Relaxed structures from a DFT study of 4H-SiC (P63mc) with B on 0.781% of the C sites (3.8×10²⁰ cm⁻³); periodic array of neutral dopants, site beside 4 Si (quasi-cubic), at the undoped r2SCAN lattice

They can include metastable forms, forms that only their symmetry keeps from distorting, and reference structures, such as a clean host or a free molecule. Many lattices were held, and may come from another functional.

A doped cell (1 B, 127 C and 128 Si atoms, net moment 0.5 μB), relaxed in r2SCAN on the undoped crystal's lattice:
256
Lattice="12.3113 0 0 -6.1556 10.6619 0 0 0 20.1545" pbc="T T T"
Si 0 0 0.001
Si 3.078 0 0.001
Si 6.156 0 0.002
Si 9.233 0 0.001
Si -1.539 2.666 0.001
Si 1.539 2.666 0.001
Si 4.617 2.666 0.003
Si 7.694 2.666 0.003
Si -3.078 5.331 0.002
Si 0 5.331 0.001
Si 3.078 5.331 0.002
Si 6.156 5.33 0.003
Si -4.617 7.996 0.001
Si -1.539 7.996 0.001
Si 1.539 7.996 0.001
Si 4.617 7.996 0.001
C 0 0 1.888
C 3.078 0 1.888
C 6.156 0 1.889
C 9.233 0 1.888
C -1.539 2.666 1.888
C 1.539 2.666 1.888
C 4.617 2.666 1.89
C 7.694 2.666 1.89
C -3.078 5.331 1.889
C 0 5.331 1.888
C 3.078 5.331 1.889
C 6.156 5.33 1.89
C -4.617 7.996 1.888
C -1.539 7.996 1.888
C 1.539 7.996 1.888
C 4.617 7.996 1.888
Si 0 1.777 2.519
Si 3.078 1.777 2.519
Si 6.156 1.777 2.521
Si 9.233 1.777 2.519
Si -1.539 4.443 2.519
Si 1.539 4.443 2.519
Si 4.617 4.443 2.521
Si 7.695 4.443 2.521
Si -3.077 7.108 2.519
Si 0 7.108 2.52
Si 3.077 7.108 2.519
Si 6.156 7.108 2.519
Si -4.617 9.773 2.519
Si -1.538 9.773 2.519
Si 1.538 9.773 2.519
Si 4.617 9.773 2.519
C 0 1.778 4.411
C 3.078 1.777 4.413
C 6.156 1.777 4.414
C 9.233 1.777 4.413
C -1.539 4.444 4.412
C 1.539 4.444 4.412
C 4.617 4.443 4.414
C 7.695 4.443 4.414
C -3.077 7.107 4.412
C 0 7.108 4.414
C 3.077 7.107 4.412
C 6.156 7.108 4.413
C -4.616 9.773 4.411
C -1.538 9.773 4.412
C 1.538 9.773 4.412
C 4.616 9.773 4.411
Si 0 0 5.034
Si 6.156 -0.001 5.037
Si -1.539 2.667 5.034
Si 1.539 2.667 5.034
Si 4.617 2.665 5.038
Si 7.695 2.665 5.038
Si -3.077 5.331 5.037
Si 0 5.331 5.037
Si 3.077 5.331 5.037
Si 6.156 5.331 5.038
Si -4.615 7.996 5.034
Si -1.539 7.996 5.037
Si 1.539 7.996 5.037
Si 4.615 7.996 5.034
Si -3.076 10.661 5.034
Si 3.076 10.661 5.034
C 0 0 6.919
C 6.156 -0.001 6.925
C -1.539 2.67 6.918
C 1.539 2.67 6.918
C 4.617 2.665 6.925
C 7.695 2.665 6.925
C -3.077 5.331 6.925
C 0 5.331 6.926
C 3.077 5.331 6.925
C 6.156 5.331 6.925
C -4.613 7.994 6.918
C -1.539 7.996 6.926
C 1.539 7.996 6.926
C 4.613 7.994 6.918
C -3.074 10.66 6.918
C 3.074 10.66 6.918
Si 1.545 0.892 7.543
Si 10.766 0.892 7.543
Si 6.156 8.878 7.543
Si 4.617 0.888 7.555
Si 7.695 0.888 7.555
Si 0 3.553 7.554
Si 3.077 3.554 7.555
Si 6.156 3.554 7.557
Si 9.234 3.554 7.555
Si -1.539 6.219 7.557
Si 1.539 6.219 7.557
Si 4.616 6.22 7.555
Si 7.695 6.22 7.555
Si -3.078 8.885 7.554
Si 0 8.885 7.557
Si 3.078 8.885 7.554
C 1.553 0.897 9.421
C 10.758 0.897 9.421
C 6.156 8.868 9.421
C 4.618 0.888 9.45
C 7.694 0.888 9.45
C 0 3.553 9.451
C 3.078 3.555 9.45
C 6.156 3.554 9.452
C 9.233 3.555 9.45
C -1.539 6.22 9.452
C 1.539 6.22 9.452
C 4.616 6.219 9.45
C 7.695 6.219 9.45
C -3.078 8.885 9.451
C 0 8.885 9.452
C 3.078 8.885 9.451
Si 0 0 10.036
Si 3.074 0.001 10.074
Si 6.156 0 10.075
Si 9.238 0.001 10.074
Si 1.538 2.661 10.074
Si 4.615 2.665 10.076
Si 7.696 2.665 10.076
Si 10.773 2.661 10.074
Si -3.078 5.331 10.075
Si 0 5.33 10.075
Si 3.078 5.331 10.075
Si 6.156 5.332 10.076
Si -1.54 7.997 10.075
Si 1.54 7.997 10.075
Si 4.62 7.999 10.074
Si 7.691 7.999 10.074
B 0 0 11.952
C 3.1 0.002 11.965
C 6.156 0.002 11.964
C 9.211 0.002 11.965
C 1.551 2.684 11.965
C 4.618 2.666 11.966
C 7.694 2.666 11.966
C 10.76 2.684 11.965
C 0 5.332 11.966
C 3.079 5.33 11.964
C 6.156 5.33 11.966
C 9.232 5.33 11.964
C -1.538 7.996 11.966
C 1.538 7.996 11.966
C 4.607 7.976 11.965
C 7.704 7.976 11.965
Si 0 1.815 12.623
Si 3.078 1.777 12.6
Si 6.156 1.778 12.597
Si 9.234 1.777 12.6
Si 4.617 4.442 12.597
Si 7.694 4.442 12.597
Si -1.542 4.45 12.6
Si 1.542 4.45 12.6
Si -3.073 7.102 12.6
Si 0 7.108 12.598
Si 3.073 7.102 12.6
Si 6.156 7.108 12.6
Si -4.584 9.754 12.623
Si -1.531 9.772 12.6
Si 1.531 9.772 12.6
Si 4.584 9.754 12.623
C 0 1.797 14.516
C 3.077 1.776 14.496
C 6.156 1.777 14.493
C 9.234 1.776 14.496
C -1.54 4.445 14.494
C 1.54 4.445 14.494
C 4.617 4.442 14.493
C 7.694 4.442 14.493
C -3.076 7.106 14.494
C 0 7.108 14.493
C 3.076 7.106 14.494
C 6.156 7.109 14.496
C -4.599 9.763 14.516
C -1.536 9.773 14.494
C 1.536 9.773 14.494
C 4.599 9.763 14.516
Si 0 0 15.109
Si 3.082 0 15.127
Si 6.156 0.002 15.12
Si 9.229 0 15.127
Si -1.541 2.669 15.127
Si 1.541 2.669 15.127
Si 4.617 2.665 15.118
Si 7.695 2.665 15.118
Si 0 5.331 15.119
Si 3.079 5.33 15.12
Si 6.156 5.331 15.118
Si 9.232 5.33 15.12
Si -4.615 7.993 15.127
Si -1.539 7.996 15.119
Si 1.539 7.996 15.119
Si 4.615 7.993 15.127
C 0 0 17.004
C 3.081 0.002 17.012
C 6.156 0.001 17.007
C 9.23 0.002 17.012
C 1.542 2.668 17.012
C 4.617 2.666 17.007
C 7.694 2.666 17.007
C 10.769 2.668 17.012
C -3.079 5.331 17.007
C 0 5.331 17.006
C 3.079 5.331 17.007
C 6.156 5.33 17.007
C -1.539 7.996 17.006
C 1.539 7.996 17.006
C 4.616 7.993 17.012
C 7.695 7.993 17.012
Si 1.539 0.888 17.638
Si 4.618 0.89 17.641
Si 7.693 0.89 17.641
Si 10.772 0.888 17.638
Si 0 3.554 17.639
Si 3.08 3.554 17.641
Si 6.156 3.554 17.638
Si 9.232 3.554 17.641
Si -1.539 6.219 17.638
Si 1.539 6.219 17.638
Si 4.617 6.218 17.641
Si 7.694 6.218 17.641
Si -3.078 8.885 17.639
Si 0 8.885 17.638
Si 3.078 8.885 17.639
Si 6.156 8.885 17.638
C 1.539 0.888 19.532
C 4.618 0.889 19.533
C 7.694 0.889 19.533
C 10.772 0.888 19.532
C 0 3.555 19.532
C 3.079 3.554 19.533
C 6.156 3.554 19.532
C 9.232 3.554 19.533
C -1.539 6.219 19.531
C 1.539 6.219 19.531
C 4.617 6.218 19.533
C 7.694 6.218 19.533
C -3.077 8.885 19.532
C 0 8.885 19.531
C 3.077 8.885 19.532
C 6.156 8.885 19.532

A doped cell (1 B, 127 C and 128 Si atoms, net moment 0.6 μB), relaxed in r2SCAN on the undoped crystal's lattice:
256
Lattice="12.3113 0 0 -6.1556 10.6619 0 0 0 20.1545" pbc="T T T"
Si 0.001 0.001 0.004
Si 3.079 0 0.006
Si 6.154 0 0.006
Si 9.232 0.001 0.004
Si -1.539 2.665 0.003
Si 1.539 2.667 0.006
Si 4.617 2.665 0.004
Si 7.694 2.667 0.006
Si -3.078 5.331 0.001
Si 0 5.331 0.001
Si 3.077 5.33 0.006
Si 6.157 5.33 0.006
Si -4.617 7.996 0.003
Si -1.539 7.996 0.001
Si 1.539 7.996 0.003
Si 4.617 7.995 0.004
C 0 0 1.891
C 3.079 -0.001 1.892
C 6.155 -0.001 1.892
C 9.233 0 1.891
C -1.539 2.666 1.89
C 1.539 2.667 1.892
C 4.617 2.665 1.891
C 7.695 2.667 1.892
C -3.078 5.331 1.889
C 0 5.331 1.889
C 3.077 5.33 1.892
C 6.157 5.33 1.892
C -4.616 7.996 1.89
C -1.539 7.996 1.889
C 1.538 7.996 1.89
C 4.617 7.996 1.891
Si 0 1.777 2.522
Si 3.078 1.777 2.522
Si 6.156 1.777 2.522
Si 9.234 1.777 2.522
Si -1.539 4.443 2.521
Si 1.538 4.443 2.523
Si 4.617 4.443 2.522
Si 7.696 4.443 2.523
Si -3.077 7.108 2.521
Si 0 7.108 2.521
Si 3.077 7.108 2.522
Si 6.156 7.108 2.522
Si -4.617 9.773 2.522
Si -1.539 9.772 2.523
Si 1.539 9.773 2.522
Si 4.617 9.773 2.521
C 0 1.777 4.415
C 3.078 1.777 4.415
C 6.156 1.777 4.415
C 9.234 1.777 4.415
C -1.539 4.443 4.415
C 1.538 4.443 4.415
C 4.617 4.442 4.415
C 7.696 4.443 4.415
C -3.077 7.108 4.415
C 0 7.108 4.415
C 3.077 7.108 4.415
C 6.156 7.108 4.415
C -4.617 9.773 4.415
C -1.539 9.772 4.415
C 1.539 9.773 4.415
C 4.617 9.773 4.414
Si 0 0 5.037
Si 3.078 -0.001 5.038
Si 6.155 -0.001 5.038
Si 9.233 0 5.037
Si -1.539 2.666 5.038
Si 1.539 2.666 5.038
Si 4.617 2.665 5.039
Si 7.695 2.666 5.038
Si -3.077 5.331 5.04
Si 0 5.331 5.04
Si 3.077 5.331 5.038
Si 6.156 5.331 5.038
Si -4.616 7.996 5.038
Si -1.539 7.996 5.04
Si 1.538 7.996 5.038
Si 4.617 7.996 5.037
C 0.001 0 6.924
C 3.079 -0.001 6.924
C 6.155 -0.001 6.924
C 9.233 0 6.924
C -1.539 2.667 6.925
C 1.539 2.667 6.924
C 4.617 2.665 6.926
C 7.695 2.667 6.924
C -3.077 5.331 6.927
C 0 5.331 6.927
C 3.077 5.33 6.924
C 6.157 5.33 6.924
C -4.616 7.996 6.925
C -1.539 7.996 6.927
C 1.538 7.996 6.925
C 4.617 7.995 6.924
Si 1.541 0.89 7.552
Si 4.617 0.888 7.556
Si 7.692 0.89 7.552
Si 10.772 0.889 7.553
Si 0 3.554 7.557
Si 3.078 3.554 7.556
Si 6.156 3.554 7.556
Si 9.234 3.554 7.557
Si -1.539 6.219 7.559
Si 1.539 6.22 7.557
Si 4.617 6.217 7.552
Si 7.695 6.22 7.557
Si -3.078 8.885 7.557
Si 0 8.885 7.557
Si 3.077 8.884 7.553
Si 6.156 8.884 7.553
C 1.545 0.892 9.441
C 7.689 0.892 9.441
C 10.772 0.89 9.444
C 4.617 6.213 9.441
C 3.077 8.884 9.444
C 6.157 8.884 9.444
C 4.617 0.889 9.45
C 0 3.554 9.452
C 3.078 3.554 9.45
C 6.155 3.554 9.45
C 9.233 3.554 9.452
C -1.539 6.219 9.453
C 1.539 6.219 9.452
C 7.694 6.219 9.452
C -3.078 8.885 9.452
C 0 8.885 9.452
Si 0.006 0.004 10.06
Si 3.078 0.001 10.073
Si 6.156 0.001 10.073
Si 9.227 0.004 10.06
Si 1.54 2.665 10.073
Si 4.617 2.665 10.074
Si 7.693 2.665 10.073
Si 10.772 2.663 10.075
Si -3.078 5.331 10.076
Si 0.001 5.331 10.076
Si 3.079 5.33 10.073
Si 6.154 5.33 10.073
Si -1.539 7.997 10.076
Si 1.541 7.998 10.075
Si 4.617 7.989 10.06
Si 7.692 7.998 10.075
C 0.015 0.009 11.931
C 9.219 0.009 11.931
C 4.617 7.979 11.931
C 3.079 0.001 11.963
C 6.154 0.001 11.963
C -1.539 2.664 11.965
C 1.54 2.666 11.963
C 4.617 2.665 11.964
C 7.693 2.666 11.963
C -3.078 5.331 11.965
C 0 5.331 11.965
C 3.078 5.329 11.963
C 6.155 5.329 11.963
C -4.618 7.997 11.965
C -1.539 7.996 11.965
C 1.54 7.997 11.965
Si 0.001 1.771 12.593
Si 3.077 1.777 12.595
Si 6.156 1.777 12.595
Si 9.232 1.771 12.593
Si -1.539 4.441 12.596
Si 1.539 4.442 12.594
Si 4.617 4.443 12.595
Si 7.694 4.442 12.594
Si -3.079 7.109 12.596
Si 0.002 7.109 12.596
Si 3.083 7.11 12.593
Si 6.15 7.11 12.593
Si -4.621 9.777 12.593
Si -1.539 9.773 12.594
Si 1.543 9.777 12.593
Si 4.617 9.773 12.551
C 0.012 1.795 14.49
C 3.08 1.778 14.491
C 6.154 1.778 14.491
C 9.222 1.795 14.49
C -1.539 4.443 14.491
C 1.538 4.443 14.491
C 4.617 4.44 14.491
C 7.695 4.443 14.491
C -3.077 7.108 14.491
C -0.001 7.108 14.491
C 3.069 7.089 14.49
C 6.165 7.089 14.49
C -4.596 9.775 14.49
C -1.539 9.773 14.491
C 1.518 9.775 14.49
B 4.617 9.773 14.475
Si 0.032 0.018 15.147
Si 3.085 0.004 15.12
Si 6.148 0.004 15.12
Si 9.202 0.018 15.147
Si -1.539 2.664 15.115
Si 1.546 2.67 15.12
Si 4.617 2.665 15.118
Si 7.688 2.67 15.12
Si -3.077 5.331 15.116
Si 0 5.331 15.116
Si 3.077 5.323 15.12
Si 6.156 5.323 15.12
Si -4.618 7.997 15.115
Si -1.539 7.996 15.116
Si 1.54 7.997 15.115
Si 4.617 7.96 15.147
C 0.015 0.009 17.034
C 3.079 0.001 17.008
C 6.154 0.001 17.008
C 9.218 0.009 17.034
C -1.539 2.664 17.005
C 1.541 2.666 17.008
C 4.617 2.665 17.007
C 7.693 2.666 17.008
C -3.078 5.331 17.005
C 0 5.331 17.005
C 3.078 5.329 17.008
C 6.155 5.329 17.008
C -4.618 7.997 17.005
C -1.539 7.997 17.005
C 1.54 7.997 17.005
C 4.617 7.979 17.034
Si 4.617 0.889 17.641
Si 10.772 0.889 17.642
Si 0 3.554 17.637
Si 3.078 3.554 17.641
Si 6.156 3.554 17.641
Si 9.234 3.554 17.637
Si -1.539 6.219 17.636
Si 1.539 6.22 17.637
Si 7.695 6.22 17.637
Si -3.078 8.885 17.637
Si 0 8.885 17.637
Si 3.077 8.885 17.642
Si 6.156 8.885 17.642
Si 1.546 0.893 17.652
Si 7.687 0.893 17.652
Si 4.617 6.211 17.652
C 1.544 0.892 19.542
C 4.617 0.889 19.534
C 7.689 0.892 19.542
C 10.772 0.89 19.536
C 0 3.554 19.532
C 3.078 3.554 19.534
C 6.155 3.554 19.534
C 9.233 3.554 19.532
C -1.539 6.219 19.53
C 1.539 6.219 19.532
C 4.617 6.213 19.542
C 7.694 6.219 19.532
C -3.078 8.885 19.532
C 0 8.885 19.532
C 3.077 8.884 19.536
C 6.157 8.884 19.536
